Relaxed structures from a DFT study of Al at the coincidence interface of Cu(111) with C-terminated 3C-SiC(-1-1-1)

They can include metastable forms and reference structures, such as a clean host or a free molecule. Learned potentials proposed many of the starting structures, and made any amorphous part.

A periodic cell (AlC36Cu90Si36), relaxed in r2SCAN with the first 31 atoms held:
163
Lattice="8.8487 2.1895 0 -6.3205 6.5684 0 0 0 24.6943" pbc="T T T"
C 0.001 0.001 20.831
C 5.888 1.471 20.833
C -2.095 2.19 20.832
C 0.859 2.926 20.833
C 3.794 3.65 20.831
C -1.263 5.11 20.837
C 1.683 5.849 20.832
C 4.634 6.554 20.833
C -3.376 7.291 20.832
Si -0.4 1.711 21.481
Si 2.542 2.426 21.503
Si 5.48 3.178 21.503
Si -2.523 3.886 21.495
Si 0.427 4.63 21.495
Si 3.36 5.346 21.503
Si -4.638 6.063 21.481
Si -1.692 6.813 21.495
Si 1.25 7.556 21.481
Cu 0.001 0.001 23.526
Cu -1.202 2.199 23.702
Cu 1.297 2.203 23.661
Cu 3.759 2.185 23.695
Cu 6.296 2.212 23.661
Cu 2.542 4.413 23.695
Cu 5.08 4.353 23.695
Cu -3.814 6.512 23.702
Cu 3.789 6.536 23.661
Cu 1.228 6.618 23.702
Cu -2.509 4.327 23.794
Cu 0.038 4.422 23.794
Cu -1.317 6.581 23.794
Cu 0.043 1.435 1.047
Cu 2.565 1.431 1.09
Cu 5.084 1.466 1.112
Cu -1.226 3.63 1.119
Cu 1.306 3.62 1.107
Cu 3.818 3.633 1.108
Cu 6.351 3.648 1.09
Cu -5.045 5.81 1.052
Cu -2.51 5.812 1.122
Cu 0.022 5.837 1.119
Cu 2.538 5.82 1.088
Cu 5.063 5.813 1.111
Cu 1.288 8.031 1.05
Cu 1.318 0.689 3.13
Cu 0.059 2.873 3.15
Cu 7.641 2.89 3.13
Cu 2.573 7.268 3.131
Cu -2.483 2.889 3.164
Cu 2.587 2.876 3.164
Cu 5.112 2.9 3.166
Cu -3.753 5.074 3.157
Cu -1.211 5.076 3.168
Cu 1.314 5.07 3.16
Cu 3.829 5.074 3.164
Cu -2.471 7.268 3.166
Cu 0.056 7.28 3.153
Cu -1.192 2.137 5.21
Cu 1.345 2.128 5.213
Cu 3.878 2.14 5.227
Cu 6.401 2.149 5.212
Cu -2.455 4.334 5.215
Cu 0.078 4.317 5.214
Cu 2.6 4.319 5.226
Cu 5.122 4.337 5.227
Cu -6.242 6.519 5.196
Cu -3.712 6.521 5.214
Cu -1.178 6.522 5.217
Cu 1.342 6.519 5.206
Cu 3.861 6.52 5.211
Cu 0.093 1.387 7.263
Cu 2.641 1.392 7.288
Cu 5.17 1.399 7.289
Cu -1.173 3.581 7.271
Cu 1.365 3.559 7.283
Cu 3.886 3.578 7.3
Cu 6.404 3.59 7.281
Cu -4.955 5.777 7.26
Cu -2.415 5.785 7.276
Cu 0.112 5.758 7.267
Cu 2.625 5.764 7.27
Cu 5.149 5.787 7.277
Cu 1.37 7.963 7.256
Cu 1.371 0.654 9.326
Cu 0.084 2.815 9.33
Cu 7.679 2.833 9.324
Cu -2.436 2.865 9.342
Cu -1.122 5.018 9.334
Cu 1.403 4.975 9.338
Cu 3.913 5.048 9.343
Cu -3.652 5.077 9.329
Cu 0.169 7.182 9.319
Cu 2.663 7.217 9.325
Cu 2.66 2.801 9.395
Cu 5.164 2.849 9.385
Cu -2.353 7.238 9.375
Cu -6.235 6.487 11.339
Cu 6.426 1.978 11.356
Cu -1.256 2.075 11.381
Cu 1.284 2.141 11.391
Cu 0.137 4.225 11.424
Cu 2.747 4.26 11.418
Cu 5.218 4.324 11.444
Cu -2.361 4.376 11.414
Cu -1.033 6.386 11.405
Cu 1.51 6.365 11.355
Cu -3.656 6.604 11.357
Cu 4.036 6.553 11.362
Al 3.977 2.063 11.75
C 3.775 3.634 13.238
C -1.276 5.128 13.239
C -0.018 0.023 13.319
C 2.959 0.789 13.269
C 5.855 1.48 13.273
C 0.809 2.941 13.271
C -4.215 4.406 13.29
C 6.709 4.4 13.27
C 1.674 5.845 13.295
Si -0.449 1.718 13.881
Si 2.467 2.466 13.928
Si 5.478 3.186 13.91
Si -2.539 3.911 13.891
Si 0.407 4.644 13.893
Si 3.363 5.374 13.865
Si -4.648 6.112 13.865
Si -1.695 6.809 13.912
Si 1.251 7.557 13.864
C -0.439 1.72 15.791
C 2.513 2.45 15.803
C 5.463 3.176 15.795
C -2.534 3.909 15.792
C 0.407 4.635 15.793
C 3.366 5.359 15.775
C -4.637 6.103 15.78
C -1.695 6.821 15.798
C 1.246 7.553 15.781
Si 1.245 1.226 16.417
Si 4.202 1.957 16.422
Si 7.155 2.685 16.415
Si -0.852 3.418 16.424
Si 2.096 4.158 16.42
Si 5.048 4.882 16.417
Si -2.962 5.606 16.422
Si -0.007 6.338 16.422
Si 2.941 7.069 16.396
C 1.257 1.224 18.31
C 4.204 1.953 18.311
C 7.157 2.683 18.308
C -0.844 3.415 18.315
C 2.103 4.149 18.311
C 5.054 4.871 18.31
C -2.956 5.599 18.313
C -0.008 6.336 18.314
C 2.945 7.063 18.298
Si -0.005 0.005 18.93
Si 2.941 0.731 18.94
Si 5.891 1.471 18.94
Si -2.106 2.197 18.939
Si 0.843 2.928 18.94
Si 3.788 3.657 18.939
Si -1.269 5.116 18.946
Si 1.679 5.852 18.938
Si 4.627 6.571 18.938

A periodic cell (AlC36Cu90Si36), relaxed in r2SCAN with the first 31 atoms held:
163
Lattice="8.8487 2.1895 0 -6.3205 6.5684 0 0 0 24.6943" pbc="T T T"
C 0.001 0.001 20.831
C 5.888 1.471 20.833
C -2.095 2.19 20.832
C 0.859 2.926 20.833
C 3.794 3.65 20.831
C -1.263 5.11 20.837
C 1.683 5.849 20.832
C 4.634 6.554 20.833
C -3.376 7.291 20.832
Si -0.4 1.711 21.481
Si 2.542 2.426 21.503
Si 5.48 3.178 21.503
Si -2.523 3.886 21.495
Si 0.427 4.63 21.495
Si 3.36 5.346 21.503
Si -4.638 6.063 21.481
Si -1.692 6.813 21.495
Si 1.25 7.556 21.481
Cu 0.001 0.001 23.526
Cu -1.202 2.199 23.702
Cu 1.297 2.203 23.661
Cu 3.759 2.185 23.695
Cu 6.296 2.212 23.661
Cu 2.542 4.413 23.695
Cu 5.08 4.353 23.695
Cu -3.814 6.512 23.702
Cu 3.789 6.536 23.661
Cu 1.228 6.618 23.702
Cu -2.509 4.327 23.794
Cu 0.038 4.422 23.794
Cu -1.317 6.581 23.794
Cu 0.02 1.454 1.05
Cu -5.069 5.829 1.05
Cu 2.541 1.45 1.089
Cu 5.061 1.484 1.11
Cu -1.248 3.648 1.12
Cu 1.284 3.638 1.109
Cu 3.795 3.651 1.108
Cu 6.328 3.666 1.09
Cu -2.534 5.83 1.12
Cu 2.515 5.837 1.089
Cu 5.039 5.832 1.11
Cu -0.002 5.853 1.12
Cu 1.264 8.048 1.05
Cu 1.272 0.724 3.131
Cu 7.597 2.926 3.131
Cu 2.527 7.304 3.132
Cu -2.526 2.925 3.161
Cu 0.016 2.911 3.154
Cu 2.543 2.911 3.163
Cu 5.068 2.935 3.164
Cu -3.798 5.108 3.155
Cu -1.257 5.11 3.168
Cu 1.269 5.106 3.161
Cu 3.785 5.11 3.164
Cu -2.516 7.302 3.161
Cu 0.01 7.313 3.154
Cu 0.011 0.003 5.198
Cu -1.254 2.192 5.212
Cu 1.279 2.181 5.212
Cu 3.812 2.189 5.22
Cu 6.338 2.2 5.21
Cu -2.523 4.386 5.217
Cu 0.009 4.373 5.218
Cu 2.533 4.374 5.221
Cu 5.063 4.39 5.22
Cu -3.781 6.57 5.212
Cu -1.246 6.571 5.216
Cu 1.275 6.571 5.212
Cu 3.792 6.573 5.212
Cu 0.01 1.454 7.271
Cu 2.553 1.46 7.279
Cu 5.091 1.465 7.273
Cu 1.272 3.632 7.274
Cu -1.262 3.653 7.281
Cu 3.806 3.651 7.273
Cu 6.33 3.661 7.28
Cu -5.049 5.848 7.271
Cu 0.021 5.83 7.279
Cu 2.536 5.832 7.279
Cu -2.507 5.852 7.28
Cu 5.057 5.856 7.274
Cu 1.288 8.032 7.271
Cu 1.29 0.752 9.345
Cu -0.025 2.91 9.332
Cu 2.553 2.919 9.341
Cu 5.071 2.93 9.341
Cu 7.58 2.92 9.345
Cu -2.559 2.954 9.346
Cu 1.28 5.052 9.345
Cu 3.806 5.105 9.34
Cu -3.763 5.155 9.332
Cu -2.459 7.328 9.346
Cu 0.05 7.269 9.332
Cu 2.559 7.282 9.345
Cu -1.245 5.112 9.358
Cu 6.296 2.072 11.363
Cu -1.381 2.176 11.366
Cu 1.195 2.287 11.363
Cu -0.042 4.354 11.438
Cu -2.502 4.451 11.438
Cu -1.192 6.535 11.44
Cu 1.363 6.461 11.365
Al -6.304 6.57 11.393
Cu 3.936 6.597 11.363
Cu -3.724 6.697 11.366
Cu 3.783 2.221 11.464
Cu 5.066 4.348 11.465
Cu 2.585 4.39 11.462
C 3.796 3.651 13.231
C -1.26 5.111 13.229
C 2.957 0.744 13.285
C 0.83 2.923 13.279
C -4.2 4.394 13.282
C 6.732 4.379 13.282
C 1.697 5.831 13.284
C -0.411 8.015 13.278
C 0.004 0.002 13.365
Si -0.429 1.709 13.896
Si 2.521 2.442 13.871
Si 5.48 3.151 13.871
Si -2.523 3.892 13.889
Si 0.426 4.627 13.889
Si 3.386 5.36 13.871
Si -4.623 6.091 13.898
Si -1.685 6.813 13.889
Si 1.27 7.532 13.897
C -0.425 1.711 15.8
C 2.53 2.44 15.78
C 5.476 3.161 15.78
C -2.522 3.898 15.79
C 0.419 4.625 15.79
C 3.379 5.352 15.78
C -4.624 6.086 15.801
C -1.681 6.809 15.79
C 1.265 7.536 15.8
Si 1.266 1.222 16.412
Si 4.213 1.947 16.409
Si 7.163 2.675 16.412
Si -0.84 3.409 16.422
Si 2.11 4.141 16.409
Si 5.061 4.865 16.409
Si -2.945 5.597 16.422
Si 0.002 6.326 16.422
Si 2.956 7.056 16.412
C 1.266 1.22 18.309
C 4.211 1.946 18.307
C 7.163 2.677 18.309
C -0.837 3.41 18.315
C 2.11 4.142 18.307
C 5.062 4.864 18.307
C -2.947 5.592 18.315
C -0.002 6.328 18.315
C 2.953 7.055 18.309
Si 0.002 0.001 18.927
Si 5.896 1.465 18.937
Si -2.099 2.191 18.937
Si 0.851 2.923 18.937
Si 3.794 3.651 18.935
Si -1.262 5.11 18.946
Si 1.684 5.845 18.937
Si 4.636 6.564 18.937
Si -3.372 7.295 18.937

A periodic cell (AlC36Cu90Si36), relaxed in r2SCAN with the first 31 atoms held:
163
Lattice="8.8487 2.1895 0 -6.3205 6.5684 0 0 0 24.6943" pbc="T T T"
C 0.001 0.001 20.831
C 5.888 1.471 20.833
C -2.095 2.19 20.832
C 0.859 2.926 20.833
C 3.794 3.65 20.831
C -1.263 5.11 20.837
C 1.683 5.849 20.832
C 4.634 6.554 20.833
C -3.376 7.291 20.832
Si -0.4 1.711 21.481
Si 2.542 2.426 21.503
Si 5.48 3.178 21.503
Si -2.523 3.886 21.495
Si 0.427 4.63 21.495
Si 3.36 5.346 21.503
Si -4.638 6.063 21.481
Si -1.692 6.813 21.495
Si 1.25 7.556 21.481
Cu 0.001 0.001 23.526
Cu -1.202 2.199 23.702
Cu 1.297 2.203 23.661
Cu 3.759 2.185 23.695
Cu 6.296 2.212 23.661
Cu 2.542 4.413 23.695
Cu 5.08 4.353 23.695
Cu -3.814 6.512 23.702
Cu 3.789 6.536 23.661
Cu 1.228 6.618 23.702
Cu -2.509 4.327 23.794
Cu 0.038 4.422 23.794
Cu -1.317 6.581 23.794
Cu 0.018 1.448 1.05
Cu -5.071 5.824 1.049
Cu 2.539 1.444 1.089
Cu 5.059 1.479 1.112
Cu -1.25 3.643 1.12
Cu 1.282 3.633 1.108
Cu 3.793 3.647 1.107
Cu 6.326 3.662 1.089
Cu -2.536 5.825 1.12
Cu -0.003 5.849 1.12
Cu 2.513 5.832 1.089
Cu 5.038 5.827 1.111
Cu 1.261 8.043 1.051
Cu 1.269 0.715 3.131
Cu 7.593 2.917 3.13
Cu 2.524 7.295 3.131
Cu -2.529 2.916 3.162
Cu 0.012 2.902 3.154
Cu 2.54 2.902 3.162
Cu 5.064 2.926 3.164
Cu -3.803 5.1 3.156
Cu -1.26 5.101 3.168
Cu 1.266 5.096 3.161
Cu 3.781 5.1 3.163
Cu -2.519 7.293 3.163
Cu 0.007 7.304 3.155
Cu -1.26 2.178 5.21
Cu 1.276 2.169 5.211
Cu 3.809 2.177 5.223
Cu 6.332 2.186 5.211
Cu -2.526 4.373 5.214
Cu 0.005 4.36 5.22
Cu 2.529 4.356 5.223
Cu 5.054 4.376 5.223
Cu -3.785 6.559 5.213
Cu -1.25 6.558 5.218
Cu 1.271 6.554 5.211
Cu 3.786 6.558 5.21
Cu 2.534 8.749 5.198
Cu 0.006 1.444 7.266
Cu 2.545 1.449 7.282
Cu 5.081 1.448 7.278
Cu -1.265 3.635 7.28
Cu 1.265 3.616 7.285
Cu 3.798 3.631 7.289
Cu 6.323 3.643 7.275
Cu -5.052 5.826 7.259
Cu -2.513 5.834 7.278
Cu 0.015 5.813 7.283
Cu 2.531 5.808 7.276
Cu 5.055 5.839 7.272
Cu 1.279 8.011 7.261
Cu 1.273 0.709 9.32
Cu -2.562 2.927 9.338
Cu 7.577 2.889 9.323
Cu -3.774 5.133 9.333
Cu 3.805 5.102 9.342
Cu -2.471 7.304 9.348
Cu 0.045 7.257 9.337
Cu 2.548 7.265 9.328
Cu -0.031 2.884 9.357
Cu 2.54 2.901 9.37
Cu 5.076 2.91 9.354
Cu 1.274 5.048 9.356
Cu -1.254 5.092 9.352
Cu 2.521 8.731 11.338
Cu 6.306 2.049 11.378
Cu -1.42 2.126 11.354
Al 1.187 2.165 11.422
Cu -0.05 4.325 11.434
Cu -2.515 4.423 11.428
Cu -1.198 6.509 11.434
Cu 1.364 6.462 11.375
Cu 3.912 6.611 11.378
Cu -3.737 6.666 11.375
Cu 3.786 2.198 11.479
Cu 5.04 4.341 11.463
Cu 2.582 4.386 11.45
C 3.794 3.657 13.244
C -1.258 5.114 13.231
C 0.004 0.014 13.329
C 2.953 0.76 13.289
C 0.843 2.919 13.276
C -4.198 4.4 13.282
C 6.732 4.387 13.281
C 1.7 5.831 13.286
C -0.417 8.02 13.284
Si -0.437 1.702 13.896
Si 2.54 2.453 13.911
Si 5.483 3.157 13.874
Si -2.522 3.898 13.889
Si 0.429 4.635 13.891
Si 3.387 5.367 13.875
Si -4.632 6.098 13.887
Si -1.685 6.818 13.889
Si 1.274 7.544 13.875
C -0.423 1.714 15.797
C 2.532 2.445 15.797
C 5.477 3.165 15.782
C -2.522 3.902 15.79
C 0.421 4.626 15.787
C 3.38 5.357 15.783
C -4.627 6.091 15.795
C -1.682 6.813 15.79
C 1.268 7.541 15.789
Si 1.264 1.222 16.415
Si 4.218 1.949 16.416
Si 7.165 2.677 16.411
Si -0.841 3.413 16.422
Si 2.111 4.149 16.417
Si 5.063 4.869 16.411
Si -2.947 5.6 16.421
Si 0.004 6.33 16.417
Si 2.955 7.062 16.41
C 1.266 1.221 18.31
C 4.213 1.948 18.31
C 7.165 2.679 18.308
C -0.836 3.412 18.314
C 2.11 4.145 18.31
C 5.063 4.866 18.308
C -2.948 5.595 18.314
C -0.001 6.33 18.312
C 2.953 7.058 18.307
Si 0.002 0.003 18.929
Si 5.898 1.466 18.938
Si -2.099 2.193 18.937
Si 0.851 2.924 18.938
Si 3.795 3.653 18.937
Si -1.262 5.112 18.945
Si 1.685 5.848 18.938
Si 4.636 6.566 18.937
Si -3.371 7.296 18.938

A periodic cell (AlC36Cu90Si36), relaxed in r2SCAN with the first 31 atoms held:
163
Lattice="8.8487 2.1895 0 -6.3205 6.5684 0 0 0 24.6943" pbc="T T T"
C 0.001 0.001 20.831
C 5.888 1.471 20.833
C -2.095 2.19 20.832
C 0.859 2.926 20.833
C 3.794 3.65 20.831
C -1.263 5.11 20.837
C 1.683 5.849 20.832
C 4.634 6.554 20.833
C -3.376 7.291 20.832
Si -0.4 1.711 21.481
Si 2.542 2.426 21.503
Si 5.48 3.178 21.503
Si -2.523 3.886 21.495
Si 0.427 4.63 21.495
Si 3.36 5.346 21.503
Si -4.638 6.063 21.481
Si -1.692 6.813 21.495
Si 1.25 7.556 21.481
Cu 0.001 0.001 23.526
Cu -1.202 2.199 23.702
Cu 1.297 2.203 23.661
Cu 3.759 2.185 23.695
Cu 6.296 2.212 23.661
Cu 2.542 4.413 23.695
Cu 5.08 4.353 23.695
Cu -3.814 6.512 23.702
Cu 3.789 6.536 23.661
Cu 1.228 6.618 23.702
Cu -2.509 4.327 23.794
Cu 0.038 4.422 23.794
Cu -1.317 6.581 23.794
Cu 0.025 1.437 1.048
Cu 2.548 1.434 1.09
Cu 5.067 1.468 1.111
Cu -1.243 3.632 1.118
Cu 1.29 3.623 1.108
Cu 3.801 3.635 1.108
Cu 6.335 3.65 1.09
Cu -5.062 5.813 1.05
Cu -2.528 5.815 1.121
Cu 0.004 5.839 1.12
Cu 2.521 5.822 1.087
Cu 5.046 5.815 1.11
Cu 1.27 8.033 1.051
Cu 1.283 0.694 3.13
Cu 7.609 2.896 3.132
Cu 2.54 7.273 3.132
Cu -2.514 2.895 3.162
Cu 0.027 2.88 3.151
Cu 2.554 2.882 3.162
Cu 5.08 2.905 3.164
Cu -3.786 5.078 3.155
Cu -1.246 5.08 3.167
Cu 1.281 5.076 3.16
Cu 3.796 5.079 3.163
Cu -2.504 7.273 3.164
Cu 0.022 7.284 3.154
Cu -1.24 2.146 5.211
Cu 1.295 2.138 5.21
Cu 3.831 2.149 5.222
Cu 6.355 2.155 5.214
Cu -2.505 4.34 5.219
Cu 0.026 4.328 5.215
Cu 2.55 4.327 5.223
Cu 5.077 4.346 5.222
Cu -3.763 6.527 5.209
Cu -1.226 6.528 5.214
Cu 1.293 6.526 5.208
Cu 3.812 6.526 5.212
Cu 2.557 8.714 5.2
Cu 0.03 1.395 7.261
Cu 2.573 1.402 7.271
Cu 5.107 1.407 7.277
Cu -1.236 3.591 7.28
Cu 1.294 3.577 7.279
Cu 3.826 3.595 7.288
Cu 6.347 3.6 7.28
Cu -5.019 5.785 7.264
Cu -2.478 5.795 7.27
Cu 0.05 5.771 7.277
Cu 2.559 5.774 7.276
Cu 5.084 5.793 7.282
Cu 1.309 7.966 7.27
Cu 1.308 0.673 9.329
Cu 0.007 2.816 9.332
Cu 2.574 2.83 9.342
Cu 7.607 2.843 9.331
Cu -1.213 5.029 9.343
Cu -3.72 5.088 9.323
Cu 0.065 7.206 9.327
Cu 2.599 7.226 9.339
Cu -2.451 7.251 9.348
Cu -2.518 2.868 9.356
Cu 5.096 2.856 9.36
Cu 1.316 4.985 9.366
Cu 3.835 5.047 9.353
Cu 2.56 8.702 11.348
Cu 6.334 1.991 11.386
Cu -1.343 2.075 11.38
Cu 1.223 2.174 11.386
Cu -0.003 4.236 11.425
Cu 2.655 4.262 11.425
Cu -2.469 4.353 11.431
Cu -1.172 6.422 11.416
Al 1.399 6.43 11.395
Cu -3.728 6.609 11.377
Cu 3.975 6.557 11.353
Cu 3.829 2.095 11.484
Cu 5.105 4.274 11.476
C 3.789 3.669 13.235
C -1.262 5.125 13.23
C -0.004 0.015 13.337
C 2.959 0.762 13.272
C 5.908 1.462 13.306
C 0.827 2.947 13.27
C -4.202 4.407 13.278
C 6.723 4.396 13.276
C 1.682 5.866 13.308
Si -0.431 1.719 13.877
Si 2.517 2.458 13.868
Si 5.474 3.17 13.878
Si -2.528 3.907 13.891
Si 0.417 4.644 13.896
Si 3.382 5.379 13.872
Si -4.633 6.108 13.877
Si -1.689 6.825 13.89
Si 1.269 7.573 13.935
C -0.428 1.721 15.79
C 2.526 2.451 15.777
C 5.472 3.174 15.784
C -2.525 3.909 15.79
C 0.417 4.636 15.793
C 3.375 5.365 15.78
C -4.628 6.099 15.79
C -1.685 6.819 15.791
C 1.263 7.553 15.819
Si 1.262 1.231 16.407
Si 4.209 1.957 16.409
Si 7.16 2.693 16.418
Si -0.843 3.418 16.421
Si 2.108 4.151 16.41
Si 5.058 4.878 16.411
Si -2.95 5.607 16.42
Si -0.003 6.336 16.427
Si 2.957 7.069 16.416
C 1.264 1.226 18.306
C 4.209 1.952 18.307
C 7.162 2.686 18.312
C -0.839 3.416 18.314
C 2.109 4.148 18.306
C 5.06 4.871 18.308
C -2.95 5.599 18.314
C -0.004 6.335 18.317
C 2.953 7.062 18.31
Si 0.001 0.008 18.929
Si 2.947 0.732 18.936
Si 5.895 1.472 18.938
Si -2.101 2.199 18.939
Si 0.849 2.928 18.936
Si 3.793 3.656 18.935
Si -4.214 4.381 18.938
Si -1.264 5.115 18.947
Si 1.684 5.85 18.937

A periodic cell (AlC36Cu90Si36), relaxed in r2SCAN with the first 31 atoms held:
163
Lattice="8.8487 2.1895 0 -6.3205 6.5684 0 0 0 24.6943" pbc="T T T"
C 0.001 0.001 20.831
C 5.888 1.471 20.833
C -2.095 2.19 20.832
C 0.859 2.926 20.833
C 3.794 3.65 20.831
C -1.263 5.11 20.837
C 1.683 5.849 20.832
C 4.634 6.554 20.833
C -3.376 7.291 20.832
Si -0.4 1.711 21.481
Si 2.542 2.426 21.503
Si 5.48 3.178 21.503
Si -2.523 3.886 21.495
Si 0.427 4.63 21.495
Si 3.36 5.346 21.503
Si -4.638 6.063 21.481
Si -1.692 6.813 21.495
Si 1.25 7.556 21.481
Cu 0.001 0.001 23.526
Cu -1.202 2.199 23.702
Cu 1.297 2.203 23.661
Cu 3.759 2.185 23.695
Cu 6.296 2.212 23.661
Cu 2.542 4.413 23.695
Cu 5.08 4.353 23.695
Cu -3.814 6.512 23.702
Cu 3.789 6.536 23.661
Cu 1.228 6.618 23.702
Cu -2.509 4.327 23.794
Cu 0.038 4.422 23.794
Cu -1.317 6.581 23.794
Cu 0.009 1.433 1.048
Cu -5.079 5.81 1.05
Cu 2.531 1.43 1.09
Cu 5.05 1.464 1.112
Cu -1.259 3.627 1.118
Cu 1.273 3.618 1.108
Cu 3.784 3.632 1.109
Cu 6.318 3.646 1.088
Cu -2.545 5.812 1.119
Cu -0.013 5.835 1.121
Cu 2.503 5.818 1.089
Cu 5.029 5.812 1.108
Cu 1.252 8.028 1.053
Cu 1.251 0.688 3.13
Cu 7.576 2.888 3.131
Cu 2.507 7.265 3.132
Cu -2.546 2.887 3.159
Cu -0.005 2.872 3.152
Cu 2.522 2.874 3.163
Cu 5.048 2.897 3.163
Cu -3.819 5.072 3.154
Cu -1.278 5.072 3.166
Cu 1.249 5.068 3.162
Cu 3.765 5.073 3.165
Cu -2.536 7.264 3.163
Cu -0.01 7.275 3.158
Cu -1.285 2.136 5.207
Cu 1.25 2.127 5.214
Cu 3.784 2.136 5.221
Cu 6.306 2.144 5.213
Cu -2.553 4.329 5.213
Cu -0.019 4.317 5.215
Cu 2.505 4.316 5.225
Cu 5.031 4.334 5.22
Cu -3.81 6.518 5.21
Cu -1.276 6.514 5.218
Cu 1.246 6.512 5.212
Cu 3.762 6.518 5.214
Cu 2.509 8.704 5.199
Cu -0.03 1.385 7.261
Cu 2.516 1.392 7.278
Cu 5.046 1.389 7.28
Cu -1.297 3.578 7.274
Cu 1.232 3.564 7.286
Cu 3.769 3.579 7.284
Cu 6.29 3.586 7.274
Cu -5.083 5.777 7.265
Cu -2.546 5.775 7.274
Cu -0.017 5.751 7.281
Cu 2.496 5.757 7.28
Cu 5.021 5.782 7.274
Cu 1.243 7.951 7.262
Cu 1.234 0.664 9.328
Cu -2.602 2.85 9.336
Cu -0.071 2.81 9.345
Cu 2.513 2.829 9.35
Cu 7.54 2.814 9.323
Cu 3.757 5.038 9.344
Cu -3.817 5.07 9.33
Cu -2.518 7.226 9.349
Cu 0.005 7.178 9.335
Cu 2.512 7.214 9.333
Cu 5.036 2.834 9.351
Cu -1.291 5.008 9.355
Cu 1.232 4.973 9.374
Cu 2.492 8.693 11.344
Cu -1.452 2.049 11.351
Cu 6.271 1.966 11.37
Cu 1.168 2.151 11.376
Cu 4.992 4.24 11.445
Cu -2.603 4.319 11.413
Cu -1.25 6.415 11.412
Cu 1.33 6.382 11.38
Cu 3.847 6.548 11.381
Cu -3.794 6.583 11.379
Cu 3.749 2.084 11.472
Al -0.093 4.203 11.54
Cu 2.562 4.29 11.451
C 3.802 3.672 13.233
C -1.221 5.11 13.225
C 0.015 0.027 13.326
C 2.969 0.763 13.265
C 5.914 1.465 13.294
C -2.109 2.208 13.281
C 0.825 2.976 13.263
C -4.183 4.411 13.272
C 1.702 5.848 13.31
Si -0.424 1.721 13.882
Si 2.529 2.466 13.863
Si 5.486 3.17 13.871
Si -2.515 3.901 13.895
Si 3.399 5.377 13.874
Si -4.622 6.111 13.876
Si -1.671 6.831 13.882
Si 1.283 7.565 13.883
Si 0.457 4.664 13.973
C -0.416 1.724 15.79
C 2.533 2.453 15.771
C 5.482 3.176 15.78
C -2.514 3.911 15.79
C 0.426 4.637 15.828
C 3.387 5.367 15.783
C -4.619 6.1 15.788
C -1.676 6.817 15.784
C 1.273 7.553 15.796
Si 1.271 1.232 16.407
Si 4.218 1.958 16.404
Si 7.17 2.689 16.41
Si -0.839 3.414 16.433
Si 2.127 4.151 16.422
Si 5.068 4.877 16.413
Si -2.943 5.609 16.42
Si 0.007 6.35 16.432
Si 2.962 7.071 16.41
C 1.27 1.226 18.305
C 4.214 1.952 18.302
C 7.167 2.686 18.307
C -0.835 3.415 18.319
C 2.116 4.148 18.312
C 5.066 4.871 18.308
C -2.944 5.6 18.313
C 0.001 6.338 18.319
C 2.957 7.063 18.307
Si 0.005 0.008 18.928
Si 2.951 0.732 18.937
Si 5.899 1.474 18.939
Si -2.097 2.197 18.941
Si 0.854 2.927 18.939
Si 3.8 3.656 18.938
Si -4.21 4.381 18.938
Si -1.26 5.117 18.948
Si 1.689 5.852 18.939
